Relaxed structures from a DFT study of a free-standing (011) film of 8 cation layers cut from polar orthorhombic (Pca21) HfO2; polar axis c, 1×2 cell, with 1 × (F⁻ added on the positive face and O replaced by F on the negative face) per 74 Å² cell

They can include metastable forms, forms that only their symmetry keeps from distorting, and reference structures, such as a clean host or a free molecule. Many lattices were held, and may come from another functional. Learned potentials proposed many of the starting structures, and made any amorphous part.

A film (2 F, 32 Hf and 63 O atoms), relaxed in r2SCAN+rVV10:
97
Lattice="5.2247 0 0 0 14.2169 0 0 0 30.4" pbc="T T F"
F 0.085 6.798 6.997
Hf 0.27 7.244 8.845
O 1.519 8.921 8.761
O 4.235 8.935 8.822
O 4.174 1.421 8.864
O 1.496 12.254 8.905
O 1.434 1.606 8.964
O 4.239 12.261 8.962
O 3.643 4.29 9.158
O 0.945 5.18 9.168
Hf 0.304 10.581 9.222
Hf 0.331 14.059 9.222
Hf 0.134 3.226 9.326
O 4.038 6.897 10.315
Hf 2.87 8.76 10.354
Hf 2.903 1.542 10.494
Hf 2.543 5.218 10.481
Hf 2.904 12.313 10.481
O 1.443 7.212 10.642
O 1.764 14.033 10.696
O 4.231 10.434 10.813
O 4.354 14.021 10.809
O 1.632 10.508 10.853
O 1.729 3.306 10.953
O 4.501 2.734 11.054
O 3.866 5.104 12.199
Hf 5.094 6.96 12.228
O 1.275 5.387 12.45
O 3.372 8.292 12.39
O 3.677 12.284 12.46
Hf 0.206 3.575 12.628
Hf 0.067 10.7 12.595
O 3.282 1.064 12.706
O 1.061 12.443 12.659
Hf 5.03 14.102 12.82
O 0.727 8.705 12.868
O 0.746 1.624 13.06
O 4.036 3.348 14.14
Hf 2.8 5.198 14.06
O 3.947 10.435 14.094
O 4.516 6.474 14.19
Hf 2.431 8.827 14.155
Hf 2.609 12.332 14.219
O 1.45 3.627 14.349
O 1.343 10.643 14.348
Hf 2.422 1.738 14.401
O 4.292 13.565 14.632
O 1.879 6.896 14.691
O 1.63 14.027 14.725
O 3.761 8.628 15.778
Hf 0.125 7.043 15.942
O 3.298 4.758 16.047
Hf 4.967 10.463 15.961
O 3.706 1.588 16.075
Hf 4.972 3.405 16.079
O 1.144 8.868 16.078
O 3.187 11.645 16.148
O 1.109 1.857 16.238
Hf 0.14 0.011 16.335
O 0.691 5.138 16.524
O 0.576 12.155 16.626
O 3.973 6.873 17.51
Hf 2.701 8.675 17.618
O 1.817 14.068 17.655
Hf 2.395 5.188 17.786
O 1.353 7.076 17.913
O 4.362 9.96 17.898
Hf 2.291 12.121 17.862
O 4.329 3.204 18.016
O 4.347 0.066 18.07
Hf 2.771 1.637 18.051
O 1.764 3.395 18.413
O 1.689 10.215 18.456
Hf 4.983 6.859 19.292
O 3.443 5.511 19.541
O 3.61 12.149 19.498
O 3.341 8.263 19.594
O 0.931 12.276 19.61
O 1.077 1.338 19.761
Hf 5.083 10.416 19.824
Hf 0.082 3.238 19.919
O 0.869 5.288 19.901
O 3.725 1.619 20.024
Hf 4.966 13.983 20.034
O 0.577 8.424 20.269
Hf 2.374 12.136 21.143
Hf 2.344 8.731 21.228
Hf 2.548 5.002 21.266
O 3.672 10.348 21.331
O 1.56 3.206 21.412
O 4.165 3.946 21.438
O 1.187 10.512 21.492
O 3.653 13.74 21.543
Hf 2.349 1.256 21.551
O 1.158 13.793 21.621
O 2.546 6.912 22.012
F 2.689 1.583 23.403

A film (2 F, 32 Hf and 63 O atoms), relaxed in r2SCAN+rVV10:
97
Lattice="5.2247 0 0 0 14.2169 0 0 0 29" pbc="T T F"
F 5.216 6.719 7.019
O 4.096 1.604 8.712
O 4.072 8.866 8.742
O 1.397 1.725 8.828
O 1.386 8.893 8.801
Hf 0.169 7.244 8.85
O 1.019 12.407 9.01
Hf 0.225 0.091 9.086
O 3.565 4.313 9.24
O 0.916 5.221 9.185
O 3.698 11.7 9.185
Hf 0.071 3.351 9.289
Hf 0.075 10.476 9.291
O 3.964 6.887 10.342
Hf 2.833 1.674 10.398
Hf 2.793 8.731 10.377
O 4.033 14.035 10.497
Hf 2.478 5.311 10.581
Hf 2.525 12.418 10.588
O 1.395 0.103 10.746
O 1.351 7.216 10.686
O 1.655 10.503 10.871
O 4.527 2.666 11.021
O 1.687 3.338 10.967
O 4.433 9.875 11.004
O 3.871 5.081 12.214
O 3.82 12.192 12.248
Hf 5.049 6.994 12.306
Hf 5.036 14.121 12.422
O 3.254 1.011 12.544
O 1.279 5.398 12.477
O 3.272 8.099 12.497
O 1.233 12.491 12.489
Hf 0.199 3.583 12.617
Hf 0.172 10.677 12.611
O 0.721 8.667 13.019
O 0.7 1.56 13.105
O 4.031 3.33 14.089
Hf 2.823 5.209 14.119
O 4.017 10.42 14.082
Hf 2.774 12.293 14.127
Hf 2.462 8.802 14.242
Hf 2.469 1.736 14.265
O 1.449 3.617 14.31
O 4.566 6.401 14.28
O 1.434 10.695 14.304
O 4.537 13.47 14.318
O 1.928 6.864 14.828
O 1.914 13.971 14.819
O 3.833 1.525 15.836
O 3.822 8.641 15.845
Hf 5.05 3.389 16.031
Hf 5.041 10.489 16.01
Hf 0.169 14.194 16.042
O 1.225 1.809 16.085
O 3.314 4.605 16.092
Hf 0.156 7.073 16.075
O 1.208 8.92 16.079
O 3.29 11.697 16.091
O 0.696 5.101 16.569
O 0.695 12.21 16.564
O 4 6.853 17.623
O 3.996 13.935 17.577
Hf 2.766 1.648 17.695
Hf 2.761 8.73 17.693
Hf 2.423 5.28 17.804
Hf 2.416 12.347 17.795
O 1.375 0.017 17.879
O 4.516 2.784 17.937
O 1.4 7.137 17.862
O 4.496 9.974 17.933
O 1.851 3.297 18.357
O 1.862 10.422 18.379
O 3.813 4.999 19.316
O 3.787 12.214 19.399
Hf 5.046 14.029 19.401
O 3.315 0.989 19.618
Hf 5.017 6.867 19.576
O 3.314 8.176 19.631
O 1.265 5.36 19.665
O 1.191 12.464 19.683
Hf 0.11 3.518 19.84
Hf 0.066 10.601 19.811
O 0.697 1.489 20.126
O 0.683 8.639 20.13
Hf 2.397 1.687 21.235
O 3.87 3.195 21.234
Hf 2.754 5.182 21.174
Hf 2.365 8.796 21.243
Hf 2.67 12.244 21.165
O 4.527 6.152 21.329
O 3.842 10.4 21.255
F 4.615 13.342 21.364
O 1.429 3.533 21.482
O 1.387 10.687 21.5
O 2.134 6.984 21.96
O 2.241 14.045 21.981

A film (2 F, 32 Hf and 63 O atoms), relaxed in r2SCAN+rVV10:
97
Lattice="5.2247 0 0 0 14.2169 0 0 0 30.3" pbc="T T F"
F 0.048 13.908 7.013
O 4.541 5.185 8.315
O 1.482 1.864 8.725
Hf 0.247 0.187 8.843
O 4.212 1.854 8.831
O 4.1 8.522 8.82
O 1.37 8.654 8.868
Hf 0.192 3.587 9.107
Hf 0.133 6.877 9.093
O 1.597 5.187 9.171
O 3.601 11.342 9.171
O 0.898 12.277 9.186
Hf 0.088 10.284 9.301
Hf 2.822 1.731 10.31
O 3.996 14.018 10.305
Hf 2.775 8.597 10.404
Hf 2.508 12.331 10.453
O 1.427 0.138 10.636
O 3.976 6.691 10.612
O 4.083 3.591 10.69
O 1.466 3.281 10.938
O 1.301 7.099 10.881
O 1.67 10.363 10.919
Hf 2.439 5.237 10.975
O 4.459 9.709 11.035
O 3.87 12.179 12.154
Hf 5.104 14.056 12.189
O 3.484 1.375 12.333
O 1.275 12.463 12.394
Hf 0.01 3.474 12.565
O 3.698 5.124 12.615
O 1.063 5.272 12.551
Hf 4.97 6.982 12.562
O 3.213 8.086 12.613
Hf 0.189 10.628 12.568
O 0.766 1.521 12.933
O 0.674 8.662 13.167
Hf 2.806 12.274 14.014
O 4.008 10.422 14.068
Hf 2.507 1.724 14.163
O 4.055 3.297 14.205
O 4.531 13.546 14.152
O 1.435 3.527 14.277
Hf 2.437 8.818 14.34
O 1.422 10.725 14.303
Hf 2.737 5.179 14.433
O 4.489 6.446 14.522
O 1.928 13.973 14.652
O 1.865 6.904 14.894
O 3.856 1.479 15.781
Hf 0.186 14.147 15.895
O 1.256 1.74 16.017
Hf 5.133 3.347 16.034
O 3.789 8.692 15.983
Hf 5.018 10.5 15.985
O 3.314 11.79 16.012
O 1.182 8.967 16.209
O 3.373 4.514 16.262
Hf 0.147 7.108 16.261
O 0.801 5.08 16.517
O 0.74 12.213 16.519
O 4.015 13.897 17.46
Hf 2.78 1.606 17.607
O 4.023 6.834 17.768
Hf 2.46 12.292 17.753
O 1.414 14.195 17.826
O 4.582 2.67 17.931
Hf 2.428 5.269 17.917
Hf 2.779 8.713 17.879
O 4.402 10.22 17.948
O 1.466 7.11 17.958
O 1.876 3.204 18.346
O 1.856 10.492 18.464
Hf 5.054 14.052 19.203
O 3.747 4.958 19.478
O 3.721 12.436 19.546
O 3.342 1.002 19.551
O 1.078 5.153 19.611
Hf 0.051 3.352 19.821
O 3.42 8.289 19.782
Hf 5.21 10.595 19.833
O 1.039 12.514 19.814
Hf 5.096 6.852 20.04
O 0.681 8.737 20.076
O 0.698 1.331 20.216
Hf 2.472 1.619 21.221
Hf 2.597 5.078 21.172
Hf 2.538 12.156 21.201
O 3.868 3.094 21.28
O 3.759 10.522 21.267
O 1.562 6.83 21.374
Hf 2.304 8.816 21.418
O 1.39 3.4 21.483
O 4.15 6.251 21.637
O 1.264 10.662 21.563
O 2.66 13.983 22.021
F 2.675 8.644 23.287

A film (2 F, 32 Hf and 63 O atoms), relaxed in r2SCAN+rVV10:
97
Lattice="5.2247 0 0 0 14.2169 0 0 0 29" pbc="T T F"
F 0.066 13.896 7.004
O 4.541 5.181 8.281
O 1.482 1.861 8.71
Hf 0.248 0.186 8.833
O 4.209 1.845 8.805
O 4.103 8.529 8.788
O 1.37 8.666 8.838
Hf 0.134 6.876 9.046
Hf 0.189 3.577 9.079
O 1.597 5.179 9.132
O 3.601 11.358 9.159
O 0.899 12.282 9.178
Hf 0.088 10.298 9.278
Hf 2.825 1.727 10.297
O 3.996 14.024 10.3
Hf 2.776 8.605 10.365
Hf 2.508 12.342 10.449
O 1.425 0.141 10.626
O 3.979 6.687 10.562
O 4.082 3.578 10.658
O 1.302 7.093 10.835
O 1.462 3.28 10.915
Hf 2.449 5.222 10.928
O 1.672 10.37 10.902
O 4.455 9.724 11.008
O 3.863 12.2 12.158
Hf 5.093 14.067 12.199
O 3.478 1.381 12.331
O 1.271 12.479 12.392
O 1.094 5.274 12.526
Hf 4.986 6.977 12.49
Hf 0.183 10.649 12.543
Hf 0.023 3.466 12.558
O 3.726 5.106 12.559
O 3.218 8.075 12.551
O 0.774 1.521 12.927
O 0.668 8.663 13.121
O 4.008 10.442 14.041
Hf 2.803 12.297 14.031
Hf 2.499 1.719 14.181
O 4.057 3.284 14.196
O 4.512 13.583 14.173
O 1.435 3.528 14.256
Hf 2.445 8.835 14.257
O 1.422 10.733 14.272
Hf 2.741 5.164 14.358
O 4.502 6.427 14.443
O 1.908 13.978 14.689
O 1.883 6.899 14.844
O 3.821 1.494 15.829
O 3.812 8.68 15.866
O 1.235 1.766 16.036
Hf 5.031 10.512 15.967
O 3.315 11.77 16.031
Hf 0.156 14.175 15.959
Hf 5.097 3.351 16.066
Hf 0.158 7.12 16.133
O 1.212 8.963 16.112
O 3.339 4.535 16.209
O 0.755 5.104 16.512
O 0.712 12.223 16.512
O 4.012 13.933 17.55
Hf 2.768 1.631 17.67
O 3.996 6.85 17.654
Hf 2.764 8.755 17.71
O 1.382 0.013 17.842
Hf 2.431 12.362 17.761
Hf 2.409 5.284 17.864
O 1.401 7.146 17.904
O 4.49 10.019 17.917
O 4.535 2.739 17.959
O 1.839 3.288 18.338
O 1.867 10.446 18.376
O 3.81 4.991 19.352
O 3.792 12.226 19.379
Hf 5.053 14.033 19.367
O 3.31 0.977 19.606
Hf 5.016 6.877 19.616
O 3.328 8.201 19.645
O 1.25 5.344 19.69
O 1.2 12.481 19.666
Hf 0.069 10.625 19.796
Hf 0.108 3.49 19.855
O 0.704 1.475 20.134
O 0.688 8.658 20.124
Hf 2.679 12.257 21.148
Hf 2.409 1.67 21.235
Hf 2.75 5.176 21.2
Hf 2.361 8.817 21.247
O 3.846 10.418 21.246
O 3.878 3.181 21.253
F 4.622 13.347 21.34
O 4.512 6.169 21.364
O 1.437 3.518 21.49
O 1.39 10.704 21.49
O 2.11 6.991 21.942
O 2.255 14.042 21.996
